Relaxed structures: F-43m CuCl(100) on Cmce Bi2TeO6(010)

2 cells of CuCl(100) on 1 of Bi2TeO6(010), with [001] along [100]; the film is strained by +0.8% and +0.6% in the plane and −1.1% along its normal. The learned potential PET-MAD placed the film on the substrate, for up to three pairs of terminations. DFT then relaxed up to 6 Å on each side of the interface, with the rest of the substrate held and the rest of the film rigid, and the same atoms of each slab alone.

The interface (12 Bi, 18 Cl, 18 Cu, 36 O and 6 Te atoms), relaxed in r2SCAN+rVV10:
90
Lattice="5.362 0 0 0 5.3732 0 0 0 64" pbc="T T F"
O 1.271 0.973 7.473
O 3.954 1.718 7.47
Bi 2.907 0.309 8.521
Bi 0.225 2.377 8.53
O 5.21 0.562 9.795
O 2.529 2.119 9.797
O 4.227 3.772 11.113
O 1.545 4.286 11.112
Te 5.325 0.004 11.604
Te 2.643 2.679 11.605
O 3.744 1.099 12.07
O 1.063 1.587 12.068
O 2.681 3.08 13.441
O 0 4.98 13.441
Bi 0 2.739 14.455
Bi 2.681 5.321 14.455
O 1.341 4.03 15.723
O 4.021 4.03 15.723
O 1.341 1.343 15.761
O 4.021 1.343 15.761
Bi 0 0.052 17.029
Bi 2.681 2.635 17.029
O 2.681 0.393 18.043
O 0 2.293 18.043
O 1.341 4.03 19.423
O 4.021 4.03 19.423
Te 2.681 0 19.865
Te 0 2.687 19.865
O 1.341 1.343 20.306
O 4.021 1.343 20.306
O 0 3.08 21.686
O 2.681 4.98 21.686
Bi 2.681 2.739 22.701
Bi 0 5.321 22.701
O 1.341 1.343 24.006
O 4.021 1.343 24.006
O 1.341 4.03 23.968
O 4.021 4.03 23.968
Bi 2.681 0.052 25.274
Bi 0 2.635 25.274
O 0 0.393 26.288
O 2.681 2.293 26.288
O 1.641 4.291 27.717
O 4.334 3.762 27.773
Te 0.047 0.005 28.135
Te 2.717 2.693 28.122
O 3.826 1.097 28.628
O 1.15 1.603 28.604
O 2.807 3.227 29.976
O 0.217 4.868 30.01
Bi 5.111 2.809 30.976
Bi 2.384 5.046 31.164
O 1.23 3.721 32.255
O 3.814 3.841 32.34
Cl 0.366 1.124 33.079
Cu 2.355 2.799 33.607
Cu 4.853 4.356 33.846
Cl 3.146 1.425 35.177
Cl 0.75 4.124 35.601
Cu 4.117 3.216 36.029
Cu 1.801 0.497 36.74
Cl 3.166 4.282 37.9
Cl 0.365 1.684 37.958
Cu 4.496 0.248 39.199
Cu 1.815 2.934 39.199
Cl 3.156 1.591 40.516
Cl 0.475 4.277 40.516
Cu 1.815 0.248 41.833
Cu 4.496 2.934 41.833
Cl 0.475 1.591 43.15
Cl 3.156 4.277 43.15
Cu 4.496 0.248 44.466
Cu 1.815 2.934 44.466
Cl 3.156 1.591 45.783
Cl 0.475 4.277 45.783
Cu 1.815 0.248 47.1
Cu 4.496 2.934 47.1
Cl 0.475 1.591 48.417
Cl 3.156 4.277 48.417
Cu 4.496 0.248 49.734
Cu 1.815 2.934 49.734
Cl 3.154 1.589 51.01
Cl 0.475 4.278 51.054
Cu 1.857 0.268 52.382
Cu 4.463 2.905 52.376
Cl 0.471 1.582 53.657
Cl 3.157 4.27 53.674
Cu 4.048 0.698 54.748
Cu 2.269 2.46 54.742
Cl 3.154 1.578 56.533

The strained slab of F-43m CuCl(100) alone (18 Cl and 18 Cu atoms), relaxed in r2SCAN+rVV10:
36
Lattice="5.362 0 0 0 5.3732 0 0 0 38.4" pbc="T T F"
Cl 0.277 1.762 7.19
Cu 0.096 0.261 8.712
Cu 1.618 2.169 8.871
Cl 3.388 1.565 9.993
Cl 0.465 4.002 10.058
Cu 1.689 0.361 10.84
Cu 4.331 2.869 11.665
Cl 0.554 1.533 12.575
Cl 3.039 4.42 12.571
Cu 4.521 0.246 13.87
Cu 1.841 2.933 13.87
Cl 3.181 1.589 15.186
Cl 0.5 4.276 15.186
Cu 1.841 0.246 16.503
Cu 4.521 2.933 16.503
Cl 0.5 1.589 17.82
Cl 3.181 4.276 17.82
Cu 4.521 0.246 19.137
Cu 1.841 2.933 19.137
Cl 3.181 1.589 20.454
Cl 0.5 4.276 20.454
Cu 1.841 0.246 21.771
Cu 4.521 2.933 21.771
Cl 0.5 1.589 23.088
Cl 3.181 4.276 23.088
Cu 4.521 0.246 24.405
Cu 1.841 2.933 24.405
Cl 3.179 1.588 25.681
Cl 0.5 4.276 25.724
Cu 4.488 2.904 27.046
Cu 1.882 0.267 27.052
Cl 0.496 1.58 28.328
Cl 3.182 4.268 28.345
Cu 4.073 0.696 29.419
Cu 2.294 2.458 29.413
Cl 3.179 1.577 31.204

The interface (12 Bi, 18 Cl, 18 Cu, 36 O and 6 Te atoms), relaxed in r2SCAN+rVV10:
90
Lattice="5.362 0 0 0 5.3732 0 0 0 61.44" pbc="T T F"
O 1.271 0.973 6.544
O 3.954 1.718 6.542
Bi 2.907 0.309 7.592
Bi 0.225 2.377 7.601
O 5.21 0.562 8.866
O 2.529 2.119 8.868
O 4.227 3.772 10.184
O 1.545 4.286 10.183
Te 5.325 0.004 10.675
Te 2.643 2.679 10.676
O 3.744 1.099 11.141
O 1.063 1.587 11.139
O 2.681 3.08 12.512
O 0 4.98 12.512
Bi 0 2.739 13.526
Bi 2.681 5.321 13.526
O 1.341 1.343 14.832
O 4.021 1.343 14.832
O 1.341 4.03 14.794
O 4.021 4.03 14.794
Bi 0 0.052 16.1
Bi 2.681 2.635 16.1
O 2.681 0.393 17.114
O 0 2.293 17.114
O 1.341 4.03 18.494
O 4.021 4.03 18.494
Te 2.681 0 18.936
Te 0 2.687 18.936
O 1.341 1.343 19.377
O 4.021 1.343 19.377
O 0 3.08 20.758
O 2.681 4.98 20.758
Bi 2.681 2.739 21.772
Bi 0 5.321 21.772
O 1.341 4.03 23.039
O 4.021 4.03 23.039
O 1.341 1.343 23.078
O 4.021 1.343 23.078
Bi 2.681 0.052 24.345
Bi 0 2.635 24.345
O 0 0.393 25.36
O 2.681 2.293 25.36
O 4.304 3.783 26.758
O 1.631 4.282 26.78
Te 2.722 2.697 27.2
Te 0.034 5.362 27.194
O 3.831 1.095 27.723
O 1.164 1.58 27.726
O 2.884 3.314 29.032
O 0.191 4.754 29.033
Bi 2.372 5.222 30.009
Bi 5.043 3.088 30.422
O 1.377 3.915 31.334
O 3.944 4.589 31.306
Cu 2.692 3.84 32.831
Cl 1.704 0.433 33.739
Cl 4.415 2.726 33.75
Cu 0.68 4.034 34.57
Cu 3.141 1.423 35.188
Cl 4.552 0.045 36.297
Cl 1.751 2.887 36.357
Cu 0.369 1.51 37.562
Cu 3.109 4.258 37.596
Cl 1.752 0.171 38.94
Cl 4.433 2.858 38.94
Cu 3.093 1.514 40.257
Cu 0.412 4.201 40.257
Cl 4.433 0.171 41.574
Cl 1.752 2.858 41.574
Cu 0.412 1.514 42.891
Cu 3.093 4.201 42.891
Cl 1.752 0.171 44.208
Cl 4.433 2.858 44.208
Cu 3.093 1.514 45.525
Cu 0.412 4.201 45.525
Cl 4.433 0.171 46.842
Cl 1.752 2.858 46.842
Cu 0.412 1.514 48.158
Cu 3.093 4.201 48.158
Cl 1.752 0.171 49.475
Cl 4.433 2.858 49.475
Cu 3.105 1.512 50.77
Cu 0.416 4.202 50.824
Cl 4.396 0.152 52.088
Cl 1.74 2.812 52.083
Cu 0.407 1.274 53.526
Cu 2.844 4.188 53.526
Cl 4.44 2.861 54.683
Cu 0.569 4.365 54.706
Cl 2.075 0.485 54.901

The strained slab of F-43m CuCl(100) alone (18 Cl and 18 Cu atoms), relaxed in r2SCAN+rVV10:
36
Lattice="5.362 0 0 0 5.3732 0 0 0 34.56" pbc="T T F"
Cl 4.72 2.582 6.559
Cl 1.732 0.203 6.83
Cu 3.231 4.074 6.81
Cu 3.086 1.793 7.991
Cu 0.151 4.216 7.991
Cl 4.385 0.253 9.396
Cl 1.679 2.915 9.401
Cu 0.421 1.512 10.729
Cu 3.112 4.197 10.681
Cl 1.748 0.177 12.025
Cl 4.429 2.864 12.025
Cu 3.089 1.52 13.341
Cu 0.408 4.207 13.341
Cl 4.429 0.177 14.658
Cl 1.748 2.864 14.658
Cu 0.408 1.52 15.975
Cu 3.089 4.207 15.975
Cl 1.748 0.177 17.292
Cl 4.429 2.864 17.292
Cu 3.089 1.52 18.609
Cu 0.408 4.207 18.609
Cl 4.429 0.177 19.926
Cl 1.748 2.864 19.926
Cu 0.408 1.52 21.243
Cu 3.089 4.207 21.243
Cl 1.748 0.177 22.56
Cl 4.429 2.864 22.56
Cu 3.101 1.518 23.854
Cu 0.412 4.208 23.909
Cl 4.392 0.159 25.173
Cl 1.736 2.819 25.168
Cu 0.403 1.28 26.611
Cu 2.84 4.194 26.61
Cl 4.436 2.867 27.767
Cu 0.564 4.371 27.79
Cl 2.071 0.491 27.986
